Relaxed surfaces of Fe3Ni13 (P-6m2)

Miller indices refer to the conventional cell with roughly a = 5.0 Å, c = 8.2 Å. A slab's termination, or an adsorbate's site, needn't be the most stable one. Unless it was free, the lattice is the bulk crystal's, which may come from another functional.

A (0001) slab (6 Fe and 26 Ni atoms, net moment 37 μB), relaxed in r2SCAN with the first 16 atoms held:
32
Lattice="4.9576 0 0 -2.4788 4.2934 0 0 0 28.3008" pbc="T T F"
Fe 0 0 11.116
Ni 2.479 0.022 11.116
Ni 1.259 2.136 11.116
Ni 3.699 2.136 11.116
Ni 1.237 0.714 13.139
Ni 3.72 0.714 13.139
Fe 0 2.862 13.134
Ni 2.479 2.865 13.139
Ni 0 1.407 15.161
Ni 2.479 1.431 15.161
Ni -1.26 3.59 15.161
Ni 1.26 3.59 15.161
Ni 1.237 0.714 17.184
Ni 3.72 0.714 17.184
Fe 0 2.862 17.189
Ni 2.479 2.865 17.184
Ni 0 1.429 7.114
Ni 2.479 1.431 7.088
Ni -1.241 3.579 7.114
Ni 1.241 3.579 7.114
Ni 1.239 0.716 9.087
Ni 3.718 0.716 9.087
Fe 0 2.862 9.11
Ni 2.479 2.862 9.087
Fe 0 0 19.213
Ni 2.479 0.022 19.208
Ni 1.259 2.136 19.208
Ni 3.699 2.136 19.208
Ni 1.225 0.707 21.201
Ni 3.733 0.707 21.201
Fe 0 2.862 21.192
Ni 2.479 2.879 21.201

A (10-10) slab (9 Fe and 39 Ni atoms, net moment 55.9 μB), relaxed in r2SCAN with the first 16 atoms held:
48
Lattice="4.9576 0 0 0 8.0915 0 0 0 26.3159" pbc="T T F"
Ni 0 4.046 11.388
Ni 2.479 4.046 11.363
Ni 1.237 2.024 12.08
Ni 3.72 2.024 12.08
Ni 1.237 6.068 12.08
Ni 3.72 6.068 12.08
Fe 0 0 12.795
Ni 2.479 0 12.772
Ni 1.218 4.046 13.498
Ni 3.739 4.046 13.498
Ni 0 2.024 14.223
Fe 2.479 2.018 14.226
Ni 0 6.068 14.223
Fe 2.479 6.074 14.226
Ni 1.22 0 14.953
Ni 3.738 0 14.953
Ni 0 4.046 7.22
Ni 2.479 4.046 7.218
Ni 1.226 2.03 7.821
Ni 3.731 2.03 7.821
Ni 1.226 6.062 7.821
Ni 3.731 6.062 7.821
Ni 0 0 8.422
Fe 2.479 0 8.462
Ni 1.259 4.046 9.253
Ni 3.698 4.046 9.253
Fe 0 1.996 9.921
Ni 2.479 2.009 9.927
Fe 0 6.096 9.921
Ni 2.479 6.082 9.927
Ni 1.259 0 10.647
Ni 3.699 0 10.647
Ni 0 4.046 15.674
Ni 2.479 4.046 15.679
Ni 1.238 2.032 16.371
Ni 3.72 2.032 16.371
Ni 1.238 6.059 16.371
Ni 3.72 6.059 16.371
Ni 0 0 17.061
Fe 2.479 0 17.088
Ni 1.254 4.046 17.799
Ni 3.704 4.046 17.799
Fe 0 2.024 18.503
Ni 2.479 2.027 18.498
Fe 0 6.068 18.503
Ni 2.479 6.064 18.498
Ni 1.255 0 19.137
Ni 3.702 0 19.137

A (10-11) slab (9 Fe and 39 Ni atoms, net moment 56.1 μB), relaxed in r2SCAN with the first 16 atoms held:
48
Lattice="4.9576 0 0 2.4788 9.16 0 0 0 24.2627" pbc="T T F"
Fe 2.479 5.135 10.882
Ni 4.958 5.146 10.863
Ni 2.479 2.678 11.196
Fe 4.958 2.682 11.201
Ni 3.716 7.258 11.2
Ni 6.199 7.258 11.2
Ni 2.479 0.22 11.515
Ni 4.958 0.208 11.536
Ni 1.259 4.124 12.789
Ni 3.699 4.124 12.789
Ni 1.237 1.67 13.095
Ni 3.72 1.67 13.095
Fe 4.958 6.247 13.092
Ni 2.479 6.253 13.093
Ni 3.697 8.379 13.4
Ni 6.218 8.379 13.4
Fe 4.958 7.109 7.123
Ni 2.479 7.196 7.171
Ni 1.223 0.123 7.426
Ni 3.735 0.123 7.426
Fe 2.479 4.727 7.405
Ni 4.958 4.683 7.474
Ni 4.958 2.212 7.742
Ni 2.479 2.209 7.77
Ni 3.729 6.125 8.99
Ni 6.186 6.125 8.99
Ni 1.241 3.674 9.288
Ni 3.716 3.674 9.288
Fe 2.479 8.276 9.294
Ni 4.958 8.259 9.272
Ni 1.26 1.24 9.619
Ni 3.698 1.24 9.619
Ni 2.479 3.131 14.671
Fe 4.958 3.105 14.705
Fe 2.479 0.688 15.006
Ni 4.958 0.665 14.992
Ni 3.717 5.249 14.991
Ni 6.198 5.249 14.991
Ni 2.479 7.387 15.322
Ni 4.958 7.371 15.324
Ni 1.229 2.124 16.588
Ni 3.729 2.124 16.588
Ni 3.72 8.843 16.796
Ni 6.195 8.843 16.796
Fe 2.479 4.201 16.868
Ni 4.958 4.237 16.865
Ni 3.707 6.326 17.105
Ni 6.209 6.326 17.105

A (20-21) slab (15 Fe and 65 Ni atoms, net moment 93.9 μB), relaxed in r2SCAN with the first 32 atoms held:
80
Lattice="4.9576 0 0 2.4788 16.7428 0 0 0 23.6631" pbc="T T F"
Ni 1.241 4.947 10.368
Ni 3.716 4.947 10.368
Fe 2.479 13.324 10.368
Ni 4.958 13.32 10.365
Ni 1.26 2.629 11.22
Ni 3.697 2.629 11.22
Ni 4.958 10.997 11.232
Ni 2.479 10.991 11.255
Ni 2.479 0.489 11.402
Fe 4.958 0.482 11.403
Ni 3.716 8.859 11.406
Ni 6.199 8.859 11.406
Fe 2.479 6.72 11.577
Ni 4.958 6.726 11.556
Ni 3.738 15.088 11.588
Ni 6.178 15.088 11.588
Ni 2.479 4.398 12.439
Fe 4.958 4.403 12.443
Ni 3.716 12.768 12.443
Ni 6.199 12.768 12.443
Ni 2.479 2.075 13.306
Ni 4.958 2.069 13.33
Ni 3.697 10.45 13.295
Ni 6.218 10.45 13.295
Ni 2.479 8.309 13.477
Fe 4.958 8.303 13.478
Ni 3.716 16.68 13.481
Ni 6.199 16.68 13.481
Ni 4.958 14.547 13.631
Ni 1.259 6.167 13.663
Ni 3.699 6.167 13.663
Fe 2.479 14.541 13.652
Ni 1.209 3.687 7.196
Ni 3.748 3.687 7.196
Ni 2.479 12.049 7.244
Ni 4.958 12.069 7.231
Fe 2.479 1.579 7.275
Ni 4.958 1.581 7.319
Ni 3.713 9.961 7.287
Ni 6.202 9.961 7.287
Fe 4.958 7.771 7.461
Ni 2.479 7.89 7.494
Ni 3.711 16.226 7.492
Ni 6.205 16.226 7.492
Fe 2.479 5.545 8.198
Ni 4.958 5.496 8.273
Ni 3.711 13.882 8.259
Ni 6.204 13.882 8.259
Ni 2.479 3.176 9.192
Ni 4.958 3.166 9.181
Ni 3.737 11.542 9.197
Ni 6.178 11.542 9.197
Ni 1.246 1.019 9.335
Ni 3.711 1.019 9.335
Fe 2.479 9.395 9.326
Ni 4.958 9.375 9.315
Ni 1.223 7.243 9.508
Ni 3.735 7.243 9.508
Ni 2.479 15.624 9.488
Fe 4.958 15.625 9.485
Ni 1.243 3.853 14.518
Ni 3.715 3.853 14.518
Ni 2.479 12.223 14.496
Fe 4.958 12.235 14.498
Ni 1.234 1.509 15.368
Ni 3.723 1.509 15.368
Ni 2.479 9.873 15.42
Ni 4.958 9.851 15.422
Ni 1.243 7.752 15.527
Ni 3.715 7.752 15.527
Ni 2.479 16.118 15.526
Fe 4.958 16.115 15.543
Ni 2.479 5.625 15.674
Fe 4.958 5.595 15.743
Ni 3.709 14.01 15.715
Ni 6.206 14.01 15.715
Ni 3.715 11.673 16.42
Ni 6.2 11.673 16.42
Fe 2.479 3.318 16.481
Ni 4.958 3.27 16.473
